Relaxed point defects in Na2CN2 (C2/m)

Each is one defect in a periodic cell, named by the atoms that it adds and removes. Nearby atoms may have rearranged, and its site needn't be the most stable one. Unless it was free, the lattice is the bulk crystal's, which may come from another functional.

O in place of one N atom (C12N23Na24O, charge -1), loosely relaxed in r2SCAN+rVV10:
60
Lattice="4.2902 -7.3881 -5.0229 -4.2902 -7.3881 5.0229 -9.9981 0 -0.1797" pbc="T T T"
N -0.284 -7.414 -3.953
O -5.42 -7.502 -3.903
Na -3.028 -7.39 -3.645
Na 2.238 -7.425 -3.59
Na -5.268 -12.303 -1.692
Na -7.818 -9.82 -1.731
Na -7.848 -4.965 -1.672
Na -5.346 -2.48 -1.664
Na -2.842 -9.856 -1.611
Na -5.363 -7.408 -1.647
Na -0.344 -7.406 -1.589
Na -2.878 -4.955 -1.644
Na -0.25 -12.389 -1.486
Na -0.336 -2.468 -1.519
N -7.698 -12.195 -1.402
N -5.374 -9.835 -1.262
N -7.939 -7.402 -1.27
N -7.855 -2.531 -1.311
N -2.879 -12.325 -1.184
N -0.423 -9.862 -1.155
N -2.914 -7.395 -1.213
N -5.415 -4.953 -1.231
N -2.953 -2.514 -1.218
N -0.478 -4.95 -1.149
C -9.898 -14.257 -0.16
C -7.422 -12.267 -0.203
C -9.997 -9.863 -0.173
C -4.991 -9.838 -0.086
C -7.506 -7.406 -0.11
C -4.999 -4.962 -0.064
C -7.47 -2.504 -0.137
C -5.001 -0.018 -0.091
C -2.545 -12.29 0.009
C -2.503 -7.399 -0.046
C 0.002 -4.945 -0.009
C -2.559 -2.533 -0.045
N -7.112 -12.328 0.998
N -9.576 -9.862 0.99
N -9.516 -4.937 0.951
N -7.082 -2.475 1.039
N -4.606 -9.842 1.092
N -7.075 -7.408 1.051
N -2.083 -7.404 1.12
N -4.588 -4.97 1.103
N -2.17 -2.553 1.127
N -2.228 -12.255 1.201
Na -9.703 -2.404 1.304
Na -9.686 -12.383 1.372
Na -7.155 -9.861 1.432
Na -9.657 -7.401 1.397
Na -4.709 -12.33 1.481
Na -2.172 -9.846 1.532
Na -2.144 -4.961 1.488
Na -7.122 -4.95 1.464
Na -4.672 -2.493 1.503
Na -4.647 -7.409 1.61
Na -12.174 -7.371 3.355
Na -7.023 -7.421 3.487
N -9.711 -7.399 3.767
N -4.665 -7.556 4.055

O in place of one N atom (C12N23Na24O, atomic moments summing to 0.6 μB), loosely relaxed in r2SCAN+rVV10:
60
Lattice="4.2902 -7.3881 -5.0229 -4.2902 -7.3881 5.0229 -9.9981 0 -0.1797" pbc="T T T"
N -0.296 -7.389 -3.965
O -5.461 -7.45 -3.849
Na -2.933 -7.386 -3.636
Na 2.167 -7.397 -3.572
Na -5.331 -12.304 -1.678
Na -7.842 -9.822 -1.722
Na -7.843 -4.945 -1.705
Na -5.344 -2.462 -1.663
Na -2.84 -9.842 -1.616
Na -5.361 -7.39 -1.581
Na -0.343 -7.389 -1.581
Na -2.851 -4.938 -1.623
Na -0.31 -12.317 -1.533
Na -0.338 -2.462 -1.527
N -7.85 -12.235 -1.364
N -7.938 -7.386 -1.29
N -7.906 -2.492 -1.331
N -2.923 -12.312 -1.207
N -5.404 -9.842 -1.241
N -0.43 -9.849 -1.169
N -2.929 -7.384 -1.237
N -5.422 -4.927 -1.239
N -0.44 -4.927 -1.173
N -2.942 -2.477 -1.215
C -7.496 -12.288 -0.181
C -7.511 -2.468 -0.16
C -9.69 -14.685 -0.138
C -4.997 -9.847 -0.073
C -7.499 -7.39 -0.132
C -2.512 -7.387 -0.072
C -5.003 -4.931 -0.074
C -2.512 -2.481 -0.055
C -2.491 -12.31 -0.047
C -0.002 -9.851 -0.007
C 0.001 -4.926 -0.017
N -7.134 -12.339 1.004
N -9.574 -9.855 0.975
N -7.055 -7.394 1.024
N -9.556 -4.924 0.959
N -7.111 -2.443 1.013
N -2.055 -12.31 1.111
N -4.593 -9.855 1.098
N -2.09 -7.39 1.092
N -4.59 -4.934 1.093
N -2.077 -2.484 1.103
Na -9.659 -12.316 1.402
Na -7.164 -9.855 1.428
Na -9.643 -7.39 1.352
Na -7.154 -4.926 1.429
Na -9.669 -2.458 1.394
Na -4.67 -12.322 1.465
Na -2.164 -9.855 1.504
Na -2.159 -4.919 1.475
Na -4.67 -2.461 1.477
Na -4.651 -7.393 1.551
Na -12.066 -7.369 3.265
Na -7.138 -7.4 3.421
N -9.695 -7.383 3.746
N -4.754 -7.406 4.081
C -9.291 -7.386 4.915

O in place of one N atom (C27N53Na54O, charge +1), relaxed in r2SCAN+rVV10:
135
Lattice="9.2893 -7.3881 -4.9331 -9.2893 -7.3881 4.9331 -3.9172 -7.3881 -10.2706" pbc="T T T"
Na 3.07 -14.776 -13.612
Na 0.698 -14.776 -11.719
Na 3.227 -12.299 -11.683
N 0.641 -17.249 -11.348
N 3.141 -14.776 -11.289
N 0.641 -12.302 -11.347
N 5.648 -12.319 -11.253
C -3.914 -17.217 -10.27
C -3.921 -7.388 -10.262
C -1.424 -14.776 -10.23
C 1.074 -12.303 -10.187
C -1.457 -9.802 -10.222
C 3.572 -14.776 -10.127
C 3.585 -9.852 -10.135
N -5.903 -19.779 -9.163
N -5.974 -14.777 -9.155
N -5.904 -9.774 -9.164
N -3.479 -17.214 -9.112
N -0.98 -14.777 -9.075
N -3.479 -12.338 -9.113
N -1.035 -9.807 -9.058
O -3.469 -7.39 -9.121
N 1.507 -12.304 -9.028
N 4.016 -9.852 -8.975
Na -6.064 -17.238 -8.752
Na -6.064 -12.315 -8.751
Na -3.551 -19.577 -8.656
Na -1.061 -17.232 -8.667
Na -3.568 -14.776 -8.696
Na -1.061 -12.321 -8.667
Na -3.551 -9.975 -8.656
Na 1.428 -14.776 -8.621
Na 3.925 -12.311 -8.565
Na 1.435 -9.852 -8.617
Na -0.95 -7.389 -8.622
Na 6.426 -9.854 -8.545
Na -8.54 -17.239 -6.812
Na -6.041 -14.776 -6.77
Na -8.54 -12.31 -6.812
Na -6.062 -9.864 -6.751
Na -3.559 -17.215 -6.703
Na -1.056 -14.776 -6.701
Na -3.558 -12.335 -6.703
Na -1.046 -9.858 -6.652
Na 1.446 -12.312 -6.64
Na 3.939 -9.851 -6.587
Na -3.568 -7.385 -6.606
Na 1.458 -7.388 -6.621
N -6.135 -17.241 -6.363
N -8.609 -14.775 -6.421
N -6.135 -12.309 -6.363
N -1.14 -17.238 -6.274
N -3.634 -14.775 -6.304
N -1.141 -12.313 -6.273
N -3.641 -9.842 -6.32
N -1.161 -7.387 -6.286
N 1.36 -14.775 -6.239
N 3.865 -12.305 -6.177
N 1.358 -9.849 -6.231
N 3.856 -7.387 -6.182
N 6.392 -9.821 -6.129
C -8.186 -14.776 -5.258
C -10.746 -12.362 -5.29
C -8.215 -9.861 -5.255
C -5.705 -12.311 -5.202
C -3.209 -9.848 -5.159
C -3.209 -4.927 -5.158
C -3.199 -14.776 -5.146
C -0.707 -12.316 -5.115
C 1.789 -9.851 -5.071
C -0.723 -7.388 -5.127
C 4.267 -7.388 -5.015
N -7.768 -14.777 -4.093
N -10.325 -12.359 -4.126
N -7.783 -9.861 -4.095
N -2.766 -14.777 -3.986
N -5.273 -12.313 -4.042
N -0.273 -12.319 -3.954
N -2.776 -9.852 -4.001
N -5.278 -7.389 -4.039
N -0.284 -7.389 -3.971
N -2.777 -4.925 -4
N 2.22 -9.854 -3.91
N 2.22 -4.923 -3.911
N 4.683 -7.389 -3.849
Na -7.854 -12.313 -3.684
Na -5.366 -14.776 -3.643
Na -0.359 -14.776 -3.635
Na -2.864 -12.311 -3.612
Na -5.364 -9.853 -3.632
Na -0.36 -9.838 -3.565
Na -2.859 -7.388 -3.566
Na -0.361 -4.939 -3.564
Na 2.147 -12.302 -3.531
Na 4.622 -9.852 -3.469
Na 2.124 -7.388 -3.5
Na 4.622 -4.925 -3.469
Na -10.335 -12.305 -1.721
Na -5.35 -12.313 -1.654
Na -7.843 -9.852 -1.707
Na -2.935 -14.775 -1.639
Na -0.352 -12.221 -1.612
Na -2.852 -9.846 -1.603
Na -5.345 -7.388 -1.65
Na -0.348 -7.387 -1.575
Na -2.853 -4.93 -1.602
Na -0.353 -2.555 -1.611
Na 2.15 -9.848 -1.521
Na 2.151 -4.928 -1.52
N -7.931 -12.314 -1.298
N -2.897 -12.34 -1.195
N -5.424 -9.857 -1.245
N -0.432 -9.834 -1.158
N -2.934 -7.387 -1.197
N -0.433 -4.94 -1.16
N -0.43 -14.775 -1.104
N 2.027 -12.368 -1.113
N 2.056 -7.388 -1.116
N 2.026 -2.406 -1.112
C -9.996 -9.848 -0.182
C -7.489 -7.388 -0.152
C -7.501 -12.313 -0.138
C -4.988 -9.86 -0.087
C -4.987 -4.915 -0.087
C -2.448 -12.363 -0.043
C -2.492 -7.388 -0.042
C 0.003 -4.946 -0.001
C -2.449 -2.412 -0.044
N -9.563 -9.846 0.978
N -7.051 -7.388 1.007
N -4.55 -9.864 1.071
N -4.55 -4.912 1.072
Na -7.142 -9.862 1.402
Na -4.618 -7.387 1.447
Na -7.012 -7.388 3.324

O in place of one N atom (C12N23Na24O, atomic moments summing to 0.5 μB), loosely relaxed in HSE06:
60
Lattice="4.2902 -7.3881 -5.0229 -4.2902 -7.3881 5.0229 -9.9981 0 -0.1797" pbc="T T T"
N -0.301 -7.389 -3.97
O -5.462 -7.436 -3.87
Na -2.928 -7.389 -3.618
Na 2.157 -7.399 -3.566
Na -5.318 -12.306 -1.689
Na -7.831 -9.82 -1.729
Na -7.839 -4.944 -1.722
Na -5.338 -2.464 -1.678
Na -2.838 -9.847 -1.638
Na -5.344 -7.388 -1.583
Na -0.341 -7.388 -1.603
Na -2.845 -4.929 -1.643
Na -0.298 -12.312 -1.547
Na -0.33 -2.465 -1.545
N -7.85 -12.241 -1.353
N -7.929 -7.386 -1.282
N -7.897 -2.494 -1.326
N -2.91 -12.313 -1.206
N -5.394 -9.838 -1.232
N -0.427 -9.846 -1.165
N -2.925 -7.384 -1.226
N -5.411 -4.932 -1.231
N -0.436 -4.93 -1.168
N -2.928 -2.471 -1.215
C -9.683 -14.71 -0.153
C -7.502 -12.294 -0.177
C -7.513 -2.468 -0.159
C -4.994 -9.842 -0.069
C -7.496 -7.389 -0.13
C -2.516 -7.387 -0.066
C -5 -4.936 -0.071
C -2.509 -2.478 -0.057
C -2.49 -12.309 -0.049
C -0.005 -9.848 -0.009
C -0.001 -4.93 -0.017
N -7.147 -12.344 1.003
N -9.583 -9.851 0.967
N -7.058 -7.392 1.021
N -9.565 -4.929 0.955
N -7.126 -2.441 1.01
N -2.067 -12.307 1.106
N -4.596 -9.848 1.096
N -2.101 -7.39 1.093
N -4.594 -4.94 1.091
N -2.087 -2.485 1.098
Na -9.674 -12.305 1.419
Na -7.174 -9.858 1.43
Na -9.657 -7.389 1.369
Na -7.16 -4.923 1.437
Na -9.69 -2.474 1.411
Na -4.682 -12.319 1.474
Na -2.169 -9.856 1.514
Na -2.162 -4.919 1.497
Na -4.679 -2.463 1.477
Na -4.655 -7.391 1.571
Na -12.057 -7.37 3.272
Na -7.132 -7.393 3.414
N -9.686 -7.384 3.751
N -4.748 -7.4 4.075
C -9.288 -7.386 4.916

O in place of one N atom (C12N23Na24O, charge -1), loosely relaxed in HSE06:
60
Lattice="4.2902 -7.3881 -5.0229 -4.2902 -7.3881 5.0229 -9.9981 0 -0.1797" pbc="T T T"
N -0.288 -7.415 -3.96
O -5.425 -7.511 -3.921
Na -3.042 -7.39 -3.627
Na 2.232 -7.426 -3.58
Na -5.268 -12.297 -1.71
Na -7.803 -9.832 -1.737
Na -5.349 -7.399 -1.658
Na -7.837 -4.96 -1.69
Na -2.87 -4.949 -1.658
Na -5.335 -2.492 -1.677
Na -2.832 -9.861 -1.633
Na -0.335 -7.404 -1.613
Na -0.237 -12.39 -1.471
Na -0.328 -2.468 -1.515
N -7.685 -12.2 -1.393
N -5.362 -9.826 -1.254
N -7.934 -7.403 -1.263
N -7.844 -2.526 -1.303
N -2.882 -12.329 -1.182
N -2.906 -7.395 -1.208
N -5.41 -4.959 -1.224
N -2.956 -2.508 -1.216
N -0.421 -9.853 -1.149
N -0.471 -4.953 -1.144
C -9.898 -14.272 -0.164
C -7.412 -12.272 -0.201
C -10.001 -9.854 -0.172
C -4.987 -9.83 -0.083
C -7.507 -7.405 -0.108
C -5 -4.968 -0.063
C -7.463 -2.501 -0.137
C -5.001 -0.02 -0.092
C -2.551 -12.295 0.005
C -2.502 -7.399 -0.047
C 0.005 -4.948 -0.01
C -2.567 -2.526 -0.049
N -9.517 -4.941 0.944
N -7.108 -12.335 0.994
N -9.585 -9.852 0.985
N -7.082 -7.408 1.047
N -7.08 -2.472 1.033
N -4.611 -9.835 1.09
N -2.09 -7.403 1.115
N -4.595 -4.976 1.099
N -2.183 -2.546 1.117
N -2.238 -12.26 1.191
Na -9.72 -2.402 1.312
Na -9.692 -12.381 1.357
Na -7.17 -9.875 1.446
Na -9.663 -7.4 1.42
Na -4.707 -12.325 1.506
Na -7.122 -4.946 1.48
Na -2.155 -4.941 1.501
Na -4.678 -2.497 1.51
Na -2.186 -9.853 1.555
Na -4.665 -7.416 1.621
Na -12.164 -7.363 3.357
Na -7.027 -7.422 3.463
N -9.707 -7.402 3.773
N -4.668 -7.558 4.053
